Relaxed point defects in Ba3SiS5 (Pnma)

Each is one defect in a periodic cell, named by the atoms that it adds and removes. Nearby atoms may have rearranged, and its site needn't be the most stable one. Unless it was free, the lattice is the bulk crystal's, which may come from another functional.

K in place of one Ba atom (Ba23KS40Si8, atomic moments summing to 0.6 μB), relaxed in r2SCAN+rVV10:
72
Lattice="0 -9.4776 -8.5448 0 9.4776 -8.5448 11.941 0 -8.5448" pbc="T T T"
Ba 9.798 -0.223 -22.02
S 11.808 2.366 -21.614
S 8.688 2.367 -20.105
S 8.759 -2.343 -19.813
S 5.314 0.612 -19.762
Si 10.793 2.369 -19.766
S 11.265 -5.334 -18.717
S 11.311 0.618 -18.721
S 11.31 4.12 -18.724
Ba 11.687 -2.381 -18.033
Ba 11.691 7.118 -18.033
Ba 8.142 -4.853 -17.82
Ba 8.143 0.194 -17.746
Ba 8.139 4.54 -17.75
S 6.033 -2.333 -17.224
S 5.888 2.366 -16.935
Ba 3.765 -0.144 -16.408
S 9.233 -2.368 -15.819
S 9.232 7.105 -15.822
S 9.054 -7.108 -15.531
S 0.66 -0.572 -15.48
S 9.162 2.373 -15.55
Si 7.137 -2.362 -15.435
Si 7.136 7.099 -15.436
Si 1.159 -2.34 -14.479
S 6.638 -4.134 -14.422
S 6.641 -0.617 -14.383
S 6.642 5.354 -14.383
S 3.233 2.374 -14.285
S 3.26 -2.361 -14.093
Ba 6.295 2.368 -13.768
Ba 6.196 -7.109 -13.73
Ba 9.796 -4.519 -13.477
Ba 9.797 -0.182 -13.469
Ba 9.802 4.919 -13.47
S 11.876 2.368 -12.976
S 0.081 -2.368 -12.669
Ba 2.153 -4.921 -12.156
Ba 2.167 0.186 -12.168
Ba 2.167 4.551 -12.164
Ba 5.682 -2.381 -11.863
Ba 5.681 7.117 -11.86
S 8.68 2.37 -11.537
S 8.762 -2.398 -11.265
S 5.314 -5.352 -11.217
S 5.349 0.605 -11.195
Si 10.785 2.369 -11.17
S 5.35 4.131 -11.191
Si 4.788 -7.109 -10.189
S 11.261 0.593 -10.172
Si 4.852 2.368 -10.173
S 2.805 -2.37 -10.1
S 2.805 7.107 -10.102
S 2.702 -7.109 -9.823
S 2.756 2.367 -9.803
Ba 8.137 0.116 -9.274
S 6.033 -2.406 -8.681
S 5.94 2.368 -8.352
Ba 3.766 -4.599 -7.862
Ba 3.814 -0.21 -7.885
Ba 3.812 4.947 -7.883
K 0.294 -7.109 -7.68
Ba 0.285 2.37 -7.599
S 0.671 -0.624 -6.953
S 0.667 5.362 -6.955
S 0.659 -4.166 -6.935
Si 1.159 -2.4 -5.933
S 6.642 -0.607 -5.875
S 3.177 2.367 -5.834
S 3.26 -2.381 -5.547
S 0.08 -2.371 -4.123
Ba 2.153 0.182 -3.612

K in place of one Ba atom (Ba23KS40Si8, charge +2, atomic moments summing to 0.6 μB), loosely relaxed in r2SCAN+rVV10:
72
Lattice="0 -9.4776 -8.5448 0 9.4776 -8.5448 11.941 0 -8.5448" pbc="T T T"
Ba 9.73 -0.274 -21.668
S 11.722 2.411 -21.666
S 8.63 2.434 -20.16
S 8.711 -2.38 -19.754
Si 10.739 2.431 -19.809
S 5.317 0.665 -19.712
S 11.26 4.182 -18.769
S 11.245 0.677 -18.747
S 11.196 -5.295 -18.621
Ba 11.803 7.146 -18.122
Ba 11.704 -2.329 -18.003
Ba 8.069 -4.76 -17.891
Ba 8.095 4.572 -17.779
Ba 8.118 0.257 -17.7
S 6.052 -2.342 -17.203
S 5.894 2.434 -16.899
Ba 3.892 -0.15 -16.43
S 9.988 8.655 -16.118
S 9.274 -2.315 -15.831
S 9.086 6.898 -15.585
S 9.149 2.449 -15.534
Si 7.191 -2.359 -15.432
Si 6.922 7.19 -15.376
S 0.921 -0.451 -15.328
S 6.785 -4.179 -14.446
Si 1.208 -2.338 -14.439
S 6.665 -0.615 -14.384
S 6.558 5.398 -14.39
S 3.217 2.362 -14.318
S 3.3 -2.419 -14.08
Ba 6.285 2.388 -13.778
Ba 6.006 -7.04 -13.685
Ba 9.828 -0.078 -13.541
Ba 9.858 -4.339 -13.356
Ba 9.834 4.866 -13.354
S 11.889 2.42 -12.923
S 0.097 -2.372 -12.647
Ba 2.123 0.241 -12.153
Ba 2.139 4.588 -12.211
Ba 2.142 -4.889 -12.087
Ba 5.644 -2.37 -11.907
Ba 5.611 7.176 -11.833
S 8.676 2.441 -11.581
S 8.742 -2.353 -11.254
S 5.252 0.65 -11.267
S 5.288 -5.295 -11.164
S 5.333 4.162 -11.24
Si 10.78 2.419 -11.125
Si 4.843 2.413 -10.19
Si 4.782 -7.06 -10.138
S 2.809 -2.315 -10.101
S 11.214 0.678 -10.086
S 2.86 7.147 -10.111
S 2.703 -7.076 -9.772
S 2.745 2.439 -9.808
Ba 7.975 0.148 -9.6
S 5.993 -2.298 -8.69
S 5.979 2.395 -8.389
Ba 3.75 -4.516 -7.873
Ba 3.762 -0.108 -7.904
Ba 3.803 4.965 -7.913
K 0.433 -7.046 -7.641
Ba 0.261 2.45 -7.619
S 0.659 -0.537 -6.986
S 0.595 5.464 -6.994
S 0.664 -4.089 -6.877
Si 1.176 -2.29 -5.941
S 6.65 -0.493 -5.831
S 3.096 2.461 -5.844
S 3.273 -2.277 -5.563
S 0.111 -2.208 -4.123
Ba 2.17 0.259 -3.587

P in place of one S atom (Ba24PS39Si8, charge +1), loosely relaxed in r2SCAN+rVV10:
72
Lattice="0 -9.4776 -8.5448 0 9.4776 -8.5448 11.941 0 -8.5448" pbc="T T T"
Ba 9.797 -0.161 -22.003
S 8.744 2.37 -20.07
S 8.774 -2.333 -19.779
Si 10.852 2.37 -19.721
S 5.299 0.642 -19.613
S 11.272 -5.339 -18.713
S 11.317 0.605 -18.687
S 11.32 4.133 -18.687
Ba 11.627 -2.382 -18.03
Ba 11.628 7.12 -18.031
Ba 8.149 -4.942 -17.743
Ba 8.091 0.174 -17.695
Ba 8.094 4.567 -17.696
S 6.078 -2.481 -17.226
Ba 3.784 -0.441 -16.572
P 5.339 2.369 -16.524
S 9.243 -2.406 -15.793
S 9.244 7.144 -15.793
S 9.137 2.37 -15.579
S 9.145 -7.109 -15.515
S 0.711 -0.585 -15.482
Si 7.148 -2.415 -15.411
Si 7.149 7.154 -15.411
S 3.672 2.37 -15.132
Si 1.174 -2.366 -14.465
S 6.639 -4.159 -14.358
S 6.637 -0.649 -14.412
S 6.638 5.389 -14.411
S 3.269 -2.401 -14.078
Ba 6.248 -7.108 -13.692
Ba 6.502 2.37 -13.72
Ba 9.798 -4.578 -13.461
Ba 9.789 -0.228 -13.456
Ba 9.789 4.966 -13.455
S 0.036 2.369 -12.98
S 11.851 2.368 -12.994
S 0.068 -2.358 -12.673
Ba 2.15 -4.917 -12.197
Ba 2.163 0.089 -12.086
Ba 2.164 4.651 -12.085
Ba 5.718 -2.387 -11.848
Ba 5.716 7.126 -11.848
S 8.696 2.367 -11.517
S 5.287 0.626 -11.304
S 5.289 4.112 -11.303
S 8.774 -2.407 -11.235
Si 10.792 2.368 -11.187
S 5.298 -5.38 -11.068
S 11.273 0.599 -10.167
Si 4.806 2.369 -10.236
Si 4.58 -7.108 -10.063
S 2.762 -2.271 -10.141
S 2.761 7.01 -10.139
S 2.486 -7.109 -9.953
S 2.71 2.37 -9.844
Ba 8.15 0.202 -9.196
S 6.077 -2.257 -8.68
S 5.9 2.369 -8.434
Ba 3.784 -4.299 -8.027
Ba 3.812 -0.118 -7.849
Ba 3.813 4.856 -7.848
Ba 0.225 -7.108 -7.653
Ba 0.268 2.369 -7.595
S 0.65 -0.622 -6.95
S 0.71 -4.154 -6.938
S 0.649 5.36 -6.95
Si 1.174 -2.374 -5.921
S 6.641 -0.579 -5.813
S 3.193 2.371 -5.815
S 3.269 -2.339 -5.535
S 0.068 -2.38 -4.129
Ba 2.152 0.176 -3.654

P in place of one S atom (Ba24PS39Si8, charge +3), relaxed in r2SCAN+rVV10:
72
Lattice="0 -9.4776 -8.5448 0 9.4776 -8.5448 11.941 0 -8.5448" pbc="T T T"
Ba 9.815 -0.122 -22.063
S 8.795 2.392 -20.11
S 8.779 -2.357 -19.802
S 5.346 0.668 -19.695
Si 10.878 2.371 -19.672
S 11.306 -5.339 -18.785
S 11.356 4.108 -18.58
S 11.286 0.647 -18.537
Ba 8.248 4.88 -18.085
Ba 11.689 -2.386 -17.989
Ba 11.691 7.136 -18.027
Ba 8.093 -0.016 -17.932
Ba 8.164 -4.922 -17.729
S 6.084 -2.457 -17.201
Ba 3.661 -0.591 -16.553
P 5.35 1.891 -16.597
S 7.27 2.595 -16.3
S 9.264 -2.372 -15.818
S 9.272 7.105 -15.794
S 9.212 -7.094 -15.551
S 0.671 -0.583 -15.457
Si 7.173 -2.363 -15.39
Si 7.179 7.119 -15.385
S 3.823 2.362 -15.146
Si 1.144 -2.35 -14.41
S 6.712 -0.578 -14.388
S 6.672 -4.114 -14.338
S 6.657 5.389 -14.318
S 3.243 -2.396 -14.023
Ba 6.296 -7.084 -13.698
Ba 9.862 -4.612 -13.578
Ba 9.836 -0.343 -13.402
Ba 6.315 2.39 -13.396
Ba 9.782 5.122 -13.329
S 11.684 2.388 -13.147
S 0.084 2.345 -12.922
S 0.064 -2.291 -12.611
Ba 2.128 -4.914 -12.186
Ba 2.159 0.058 -11.97
Ba 2.171 4.638 -12.039
Ba 5.693 -2.331 -11.882
Ba 5.687 7.128 -11.855
S 8.692 2.369 -11.534
S 8.808 -2.273 -11.332
Si 10.785 2.375 -11.242
S 5.271 0.601 -11.123
S 5.265 4.154 -11.121
S 5.352 -5.322 -11.024
S 11.326 0.609 -10.253
Si 4.647 -7.094 -10.157
S 2.772 6.991 -10.165
S 2.802 -2.313 -10.091
Si 4.822 2.376 -10.092
S 2.566 -7.123 -9.948
S 2.724 2.368 -9.782
Ba 8.181 0.204 -9.173
S 6.134 -2.29 -8.678
S 5.951 2.375 -8.334
Ba 3.887 -4.349 -8.059
Ba 3.889 -0.169 -7.815
Ba 3.863 4.863 -7.799
Ba 0.256 -7.114 -7.701
Ba 0.573 2.371 -7.567
S 0.776 -4.188 -6.957
S 0.696 -0.633 -6.895
S 0.634 5.371 -6.892
Si 1.22 -2.418 -5.909
S 6.673 -0.583 -5.827
S 3.227 2.383 -5.777
S 3.311 -2.399 -5.536
S 0.103 -2.455 -4.124
Ba 2.148 0.179 -3.698

P in place of one S atom (Ba24PS39Si8, charge +2, atomic moments summing to 0.5 μB), loosely relaxed in r2SCAN+rVV10:
72
Lattice="0 -9.4776 -8.5448 0 9.4776 -8.5448 11.941 0 -8.5448" pbc="T T T"
Ba 9.785 -0.164 -22.001
S 8.747 2.37 -20.061
S 8.771 -2.349 -19.796
Si 10.856 2.37 -19.726
S 5.331 0.626 -19.496
S 11.279 -5.337 -18.719
S 11.327 0.605 -18.691
S 11.329 4.132 -18.688
Ba 11.62 -2.385 -18.024
Ba 11.621 7.122 -18.025
Ba 8.152 -4.947 -17.753
Ba 8.176 0.124 -17.714
Ba 8.179 4.614 -17.712
S 6.069 -2.53 -17.244
Ba 3.754 -0.541 -16.582
P 5.317 2.369 -16.492
S 9.231 -2.422 -15.79
S 9.232 7.161 -15.789
S 9.125 2.369 -15.592
S 9.113 -7.108 -15.508
S 0.724 -0.579 -15.474
Si 7.131 -2.427 -15.428
Si 7.133 7.167 -15.428
S 3.724 2.371 -15.162
Si 1.165 -2.368 -14.456
S 6.599 -0.623 -14.493
S 6.602 5.362 -14.493
S 6.621 -4.148 -14.335
S 3.26 -2.417 -14.063
Ba 6.282 -7.108 -13.683
Ba 6.554 2.37 -13.671
Ba 9.785 -4.576 -13.459
Ba 9.785 -0.225 -13.472
Ba 9.785 4.963 -13.47
S 0.032 2.371 -12.99
S 11.855 2.368 -13
S 0.055 -2.359 -12.669
Ba 2.13 -4.913 -12.192
Ba 2.135 0.083 -12.052
Ba 2.136 4.656 -12.051
Ba 5.718 -2.361 -11.86
Ba 5.716 7.099 -11.861
S 8.71 2.367 -11.506
S 8.77 -2.391 -11.252
S 5.269 0.632 -11.318
S 5.271 4.106 -11.317
Si 10.806 2.368 -11.19
S 5.332 -5.364 -10.947
S 11.281 0.596 -10.174
Si 4.795 2.369 -10.236
Si 4.543 -7.109 -10.079
S 2.755 -2.268 -10.142
S 2.754 7.008 -10.141
S 2.469 -7.109 -9.935
S 2.703 2.369 -9.822
Ba 8.154 0.206 -9.207
S 6.069 -2.207 -8.698
S 5.901 2.368 -8.44
Ba 3.754 -4.197 -8.038
Ba 3.807 -0.084 -7.82
Ba 3.808 4.822 -7.819
Ba 0.154 -7.109 -7.656
Ba 0.253 2.368 -7.59
S 0.723 -4.161 -6.931
S 0.638 -0.624 -6.945
S 0.637 5.36 -6.944
Si 1.165 -2.373 -5.911
S 6.623 -0.591 -5.788
S 3.222 2.37 -5.765
S 3.26 -2.324 -5.519
S 0.054 -2.381 -4.125
Ba 2.13 0.172 -3.649

P in place of one S atom (Ba24PS39Si8, atomic moments summing to 0.5 μB), relaxed in r2SCAN+rVV10:
72
Lattice="0 -9.4776 -8.5448 0 9.4776 -8.5448 11.941 0 -8.5448" pbc="T T T"
Ba 9.771 -0.188 -22.01
S 11.866 2.347 -21.493
S 8.675 2.353 -20.07
S 8.776 -2.373 -19.8
S 5.316 0.611 -19.791
Si 10.773 2.356 -19.702
S 11.272 -5.354 -18.673
S 11.286 0.61 -18.654
S 11.274 4.122 -18.678
Ba 11.688 -2.363 -18.083
Ba 11.657 7.107 -18.039
Ba 8.135 -4.924 -17.739
Ba 8.142 0.18 -17.736
Ba 8.127 4.554 -17.747
S 6.056 -2.371 -17.227
S 5.896 2.354 -16.96
Ba 3.804 -0.188 -16.453
S 9.26 -2.378 -15.802
S 9.234 7.116 -15.811
S 9.124 -7.122 -15.527
S 0.673 -0.625 -15.499
S 9.14 2.38 -15.525
Si 7.156 -2.373 -15.434
Si 7.138 7.121 -15.442
Si 1.178 -2.382 -14.472
S 6.645 -4.127 -14.405
S 6.646 -0.61 -14.412
S 3.13 2.472 -14.406
S 6.632 5.36 -14.42
S 3.274 -2.372 -14.103
Ba 6.255 -7.105 -13.784
Ba 6.231 2.387 -13.807
Ba 9.776 -0.178 -13.46
Ba 9.775 4.93 -13.476
Ba 9.796 -4.564 -13.436
S 11.868 2.384 -12.96
S 0.075 -2.374 -12.682
Ba 2.169 -4.928 -12.17
Ba 2.162 0.19 -12.175
Ba 2.15 4.565 -12.113
Ba 5.701 -2.365 -11.861
Ba 5.706 7.107 -11.851
S 8.663 2.387 -11.549
S 8.761 -2.371 -11.253
S 5.302 0.628 -11.272
S 5.31 -5.349 -11.227
Si 10.76 2.377 -11.174
S 5.301 4.132 -11.233
Si 4.801 -7.116 -10.211
S 11.251 0.604 -10.163
Si 4.796 2.369 -10.213
S 2.807 -2.34 -10.135
S 2.8 7.117 -10.085
S 2.706 -7.115 -9.843
S 2.703 2.361 -9.824
Ba 8.13 0.184 -9.213
S 6.045 -2.339 -8.693
S 5.896 2.357 -8.42
Ba 3.833 -4.538 -7.945
Ba 3.792 -0.182 -7.88
Ba 3.814 4.917 -7.892
Ba 0.242 -7.17 -7.615
Ba 0.27 2.368 -7.577
S 0.646 -0.611 -6.957
S 0.669 5.341 -6.956
P 0.668 -4.203 -6.931
Si 1.163 -2.358 -5.898
S 6.627 -0.61 -5.853
S 3.182 2.377 -5.835
S 3.271 -2.378 -5.533
S 0.077 -2.309 -4.083
Ba 2.169 0.19 -3.626

P in place of one S atom (Ba48PS79Si16, charge -1), relaxed in r2SCAN+rVV10:
144
Lattice="0 0 -17.0895 11.941 9.4776 -8.5448 11.941 -9.4776 -8.5448" pbc="T T T"
Ba 21.716 -0.179 -30.559
Ba 17.636 -2.396 -28.931
S 20.611 2.369 -28.613
S 20.707 -2.352 -28.357
S 17.256 0.611 -28.318
S 17.257 4.128 -28.318
Si 16.749 2.369 -27.288
S 14.732 -2.349 -27.196
S 14.732 7.087 -27.196
S 14.611 -7.108 -26.958
S 14.652 2.369 -26.915
Ba 20.073 0.173 -26.283
S 17.982 -2.38 -25.756
S 17.844 2.369 -25.495
Ba 15.766 -4.617 -24.992
Ba 15.749 -0.199 -24.983
Ba 15.749 4.937 -24.982
Ba 12.241 -7.108 -24.685
Ba 12.222 2.369 -24.669
S 12.588 -4.127 -24.044
Si 19.082 -2.372 -23.965
S 12.602 -0.615 -24.044
S 12.602 5.354 -24.045
S 12.588 8.866 -24.043
Si 13.108 -2.375 -23.015
Si 13.108 7.113 -23.015
S 18.593 -4.103 -22.894
S 18.572 -0.605 -22.945
S 15.123 2.369 -22.922
S 15.204 -2.379 -22.643
Ba 18.187 2.369 -22.328
Ba 9.775 -4.559 -22.014
Ba 9.768 -0.18 -22.009
Ba 21.716 -0.184 -22.009
Ba 9.768 4.919 -22.009
S 11.861 -7.108 -21.495
S 11.887 2.37 -21.511
S 12.007 -2.368 -21.223
S 12.007 7.107 -21.223
Ba 14.103 -4.924 -20.708
Ba 14.106 0.178 -20.712
Ba 14.107 4.56 -20.713
Ba 17.638 -2.368 -20.393
Ba 5.695 -2.343 -20.386
S 8.693 2.369 -20.101
S 20.608 2.369 -20.079
S 8.766 -2.386 -19.812
S 20.71 -2.364 -19.791
S 5.264 0.615 -19.839
S 17.254 0.614 -19.774
S 5.265 4.123 -19.839
S 17.254 4.124 -19.774
Si 10.767 -7.108 -19.702
Si 10.784 2.369 -19.721
S 11.278 -8.864 -18.67
S 11.278 -5.352 -18.67
S 11.296 0.616 -18.687
Si 4.838 2.369 -18.693
Si 16.747 2.369 -18.742
S 11.295 4.122 -18.686
S 14.727 -2.361 -18.642
S 14.727 7.099 -18.642
S 14.646 -7.108 -18.372
S 14.651 2.37 -18.375
Ba 11.645 -2.361 -18.054
Ba 11.645 7.1 -18.054
Ba 8.131 -4.912 -17.738
Ba 8.108 0.22 -17.731
Ba 20.079 0.183 -17.738
Ba 8.108 4.519 -17.731
S 6.041 -2.359 -17.211
S 17.978 -2.361 -17.229
P 5.941 2.369 -16.89
S 17.843 2.369 -16.949
Ba 15.743 -4.558 -16.441
Ba 15.742 -0.183 -16.435
Ba 3.824 -0.123 -16.448
Ba 15.743 4.921 -16.435
Ba 12.217 -7.109 -16.123
Ba 12.224 2.369 -16.125
S 9.237 -2.377 -15.798
S 9.237 7.115 -15.799
S 9.144 -7.108 -15.529
S 12.595 -4.121 -15.511
S 12.6 -0.613 -15.502
S 9.21 2.369 -15.495
S 12.601 5.352 -15.503
S 12.595 8.86 -15.511
Si 7.141 -2.367 -15.42
Si 19.078 -2.367 -15.437
Si 13.108 -2.371 -14.472
Si 13.107 7.11 -14.472
S 6.63 -4.134 -14.401
S 18.575 -4.127 -14.417
S 18.567 -0.614 -14.4
S 15.125 2.369 -14.374
S 6.652 -0.636 -14.349
S 3.132 2.369 -14.323
S 3.263 -2.359 -14.099
S 15.205 -2.369 -14.104
Ba 6.24 2.369 -13.807
Ba 18.192 2.369 -13.776
Ba 9.775 -4.555 -13.464
Ba 9.779 -0.175 -13.472
Ba 9.779 4.914 -13.472
S 11.86 -7.108 -12.957
S 11.892 2.37 -12.939
S 12.011 -2.37 -12.679
S 12.011 7.109 -12.679
Ba 14.117 -4.937 -12.155
Ba 2.162 0.185 -12.164
Ba 14.113 0.175 -12.158
Ba 14.113 4.563 -12.158
Ba 5.697 -2.372 -11.848
S 8.685 2.369 -11.529
Si 10.766 -7.108 -11.164
S 8.769 -2.375 -11.246
S 5.308 0.609 -11.221
Si 10.781 2.369 -11.155
S 5.309 4.129 -11.221
Si 4.804 2.369 -10.196
S 11.262 -8.868 -10.134
S 11.262 -5.349 -10.133
S 11.286 0.612 -10.122
S 11.285 4.127 -10.122
Ba 11.673 -2.373 -9.506
Ba 11.673 7.112 -9.506
Ba 8.138 -4.922 -9.194
Ba 8.136 0.182 -9.193
Ba 8.136 4.556 -9.194
S 6.037 -2.377 -8.684
S 5.902 2.369 -8.403
Ba 3.801 -0.182 -7.896
S 9.234 -2.375 -7.261
S 9.234 7.113 -7.261
S 9.149 -7.108 -6.987
S 9.153 2.369 -6.992
Si 7.137 -2.372 -6.892
S 6.625 -4.125 -5.856
S 6.634 -0.612 -5.872
S 3.15 2.369 -5.87
S 3.263 -2.369 -5.559
Ba 6.212 2.369 -5.219
Ba 2.176 0.198 -3.611

Al in place of one Si atom (AlBa24S40Si7, charge +1), relaxed in r2SCAN+rVV10:
72
Lattice="0 -9.4776 -8.5448 0 9.4776 -8.5448 11.941 0 -8.5448" pbc="T T T"
Ba 9.736 -0.194 -22.03
S 11.812 2.345 -21.521
S 8.636 2.36 -20.082
S 8.773 -2.345 -19.829
S 5.313 0.601 -19.768
Si 10.73 2.355 -19.716
S 11.452 -5.36 -18.703
S 11.225 0.601 -18.681
S 11.222 4.132 -18.707
Ba 11.712 -2.345 -18.052
Ba 11.637 7.113 -18.039
Ba 8.504 -4.725 -17.717
Ba 8.13 0.184 -17.731
Ba 8.109 4.542 -17.741
S 6.073 -2.393 -17.23
S 5.885 2.347 -16.913
Ba 3.827 -0.204 -16.41
S 9.262 -2.304 -15.762
S 9.182 7.099 -15.802
S 9.049 -7.131 -15.584
S 0.678 -0.613 -15.496
S 9.13 2.375 -15.514
Si 7.152 -2.375 -15.427
Si 7.088 7.09 -15.423
Si 1.15 -2.387 -14.471
S 6.659 -4.143 -14.414
S 6.612 -0.635 -14.396
S 6.59 5.353 -14.32
S 3.259 2.427 -14.188
S 3.246 -2.393 -14.094
Ba 6.26 -7.098 -13.76
Ba 6.35 2.329 -13.765
Ba 9.788 4.925 -13.505
Ba 9.743 -4.537 -13.432
Ba 9.776 -0.164 -13.444
S 11.919 2.352 -12.985
S 0.054 -2.38 -12.681
Ba 2.195 -4.944 -12.17
Ba 2.122 0.136 -12.192
Ba 2.031 4.572 -12.147
Ba 5.701 -2.472 -11.88
Ba 5.688 7.137 -11.837
S 8.743 2.45 -11.51
S 5.294 -5.398 -11.21
S 8.759 -2.352 -11.235
S 5.378 0.423 -11.243
Si 10.843 2.38 -11.18
S 5.631 4.1 -10.785
Al 4.54 2.182 -10.428
Si 4.793 -7.142 -10.164
S 2.784 -2.422 -10.112
S 11.279 0.612 -10.139
S 2.794 7.091 -10.123
S 2.498 2.358 -9.853
S 2.7 -7.155 -9.789
Ba 8.102 0.178 -9.252
S 6.016 3.059 -8.924
S 6.002 -2.446 -8.672
Ba 3.744 -0.278 -7.921
Ba 3.72 4.973 -7.894
Ba 3.783 -4.615 -7.836
Ba 0.23 -7.128 -7.568
Ba 0.236 2.357 -7.599
S 0.66 -0.62 -6.953
S 0.616 5.347 -6.966
S 0.613 -4.144 -6.932
S 3.271 2.336 -5.981
Si 1.136 -2.382 -5.915
S 6.552 -0.589 -5.924
S 3.233 -2.407 -5.541
S 0.039 -2.348 -4.123
Ba 2.188 0.165 -3.632

Al in place of one Si atom (AlBa48S80Si15, charge -1), relaxed in r2SCAN+rVV10:
144
Lattice="0 0 -17.0895 11.941 9.4776 -8.5448 11.941 -9.4776 -8.5448" pbc="T T T"
Ba 21.721 -0.183 -30.539
Ba 17.633 -2.373 -28.936
S 20.594 2.369 -28.626
S 20.699 -2.377 -28.336
S 17.241 0.614 -28.314
S 17.242 4.126 -28.314
Si 16.736 2.37 -27.282
S 14.728 -2.364 -27.181
S 14.727 7.103 -27.182
S 14.647 -7.108 -26.901
S 14.639 2.37 -26.912
Ba 20.065 0.186 -26.279
S 17.974 -2.358 -25.776
S 17.83 2.37 -25.489
Ba 15.744 -4.558 -24.963
Ba 15.738 -0.183 -24.972
Ba 15.738 4.923 -24.972
Ba 12.217 2.37 -24.659
Ba 12.219 -7.108 -24.645
S 12.594 -4.12 -24.049
Si 19.079 -2.366 -23.988
S 12.597 -0.614 -24.034
S 12.597 5.354 -24.034
S 12.594 8.86 -24.049
S 18.58 -4.127 -22.974
Si 13.106 -2.374 -23.004
S 18.573 -0.604 -22.961
Si 13.106 7.114 -23.004
S 15.117 2.369 -22.911
S 15.203 -2.366 -22.638
Ba 18.185 2.37 -22.313
Ba 9.78 -4.554 -21.994
Ba 9.775 -0.178 -22.01
Ba 21.717 -0.175 -22.012
Ba 9.775 4.918 -22.01
S 11.868 -7.108 -21.478
S 11.882 2.37 -21.476
S 12.01 -2.372 -21.211
S 12.01 7.112 -21.211
Ba 14.106 0.174 -20.692
Ba 14.107 4.565 -20.692
Ba 14.138 -4.933 -20.648
Ba 5.692 -2.365 -20.391
Ba 17.647 -2.363 -20.405
S 8.68 2.369 -20.062
S 20.615 2.369 -20.062
S 8.757 -2.36 -19.791
S 20.715 -2.347 -19.798
S 5.311 0.613 -19.751
S 17.25 0.616 -19.763
S 17.251 4.123 -19.763
Si 10.752 -7.108 -19.699
Si 10.776 2.37 -19.69
S 5.312 4.127 -19.75
S 11.225 -8.874 -18.67
S 11.224 -5.341 -18.669
S 11.281 0.614 -18.655
Si 4.805 2.37 -18.719
Si 16.742 2.37 -18.73
S 11.28 4.126 -18.655
S 14.72 -2.334 -18.625
S 14.72 7.073 -18.625
S 14.646 2.37 -18.358
S 14.538 -7.107 -18.331
Ba 11.661 -2.372 -18.041
Ba 11.661 7.112 -18.041
Ba 8.124 -4.923 -17.734
Ba 8.13 0.185 -17.72
Ba 20.075 0.178 -17.729
Ba 8.13 4.555 -17.72
S 6.032 -2.38 -17.231
S 17.975 -2.362 -17.209
S 5.898 2.37 -16.923
S 17.839 2.37 -16.938
Ba 15.755 -4.611 -16.456
Ba 3.803 -0.18 -16.419
Ba 15.74 -0.193 -16.425
Ba 15.74 4.933 -16.426
Ba 12.221 -7.108 -16.138
Ba 12.214 2.37 -16.108
S 9.237 -2.379 -15.805
S 9.237 7.118 -15.805
S 9.132 -7.107 -15.52
S 12.592 -4.129 -15.493
S 12.594 -0.614 -15.484
S 9.15 2.37 -15.515
S 12.595 5.354 -15.484
S 12.592 8.868 -15.493
Si 7.138 -2.372 -15.443
Si 19.074 -2.365 -15.419
Si 13.105 -2.376 -14.461
Si 13.106 7.116 -14.461
S 6.631 -4.133 -14.416
S 18.576 -4.115 -14.374
S 6.639 -0.611 -14.429
S 18.572 -0.607 -14.383
S 3.157 2.369 -14.37
S 15.113 2.369 -14.363
S 3.262 -2.371 -14.093
S 15.202 -2.382 -14.094
Ba 18.182 2.37 -13.773
Ba 6.205 2.37 -13.706
Ba 9.775 -4.563 -13.467
Ba 9.76 -0.182 -13.454
Ba 9.759 4.923 -13.454
S 11.864 -7.108 -12.943
S 11.873 2.37 -12.942
S 12.005 -2.373 -12.669
S 12.005 7.112 -12.669
Ba 14.107 -4.926 -12.154
Ba 14.098 0.177 -12.159
Ba 14.099 4.562 -12.159
Ba 2.197 0.195 -12.103
Ba 5.706 -2.375 -11.86
S 8.681 2.37 -11.528
S 8.773 -2.39 -11.253
S 5.327 0.516 -11.251
S 5.328 4.224 -11.251
Si 10.773 2.37 -11.15
Si 10.773 -7.108 -11.148
Al 4.8 2.37 -10.198
S 11.284 -8.861 -10.113
S 11.283 -5.355 -10.112
S 11.276 0.613 -10.119
S 11.275 4.127 -10.119
Ba 11.649 -2.365 -9.498
Ba 11.649 7.105 -9.498
Ba 8.134 -4.915 -9.185
Ba 8.077 0.208 -9.187
Ba 8.077 4.532 -9.187
S 6.034 -2.375 -8.664
S 5.922 2.37 -8.298
Ba 3.814 -0.127 -7.911
S 9.229 -2.373 -7.25
S 9.229 7.112 -7.25
S 9.142 -7.107 -6.974
S 9.193 2.37 -6.954
Si 7.133 -2.372 -6.874
S 6.63 -4.13 -5.839
S 6.635 -0.623 -5.83
S 3.16 2.37 -5.775
S 3.261 -2.355 -5.55
Ba 6.25 2.37 -5.234
Ba 2.166 0.188 -3.609
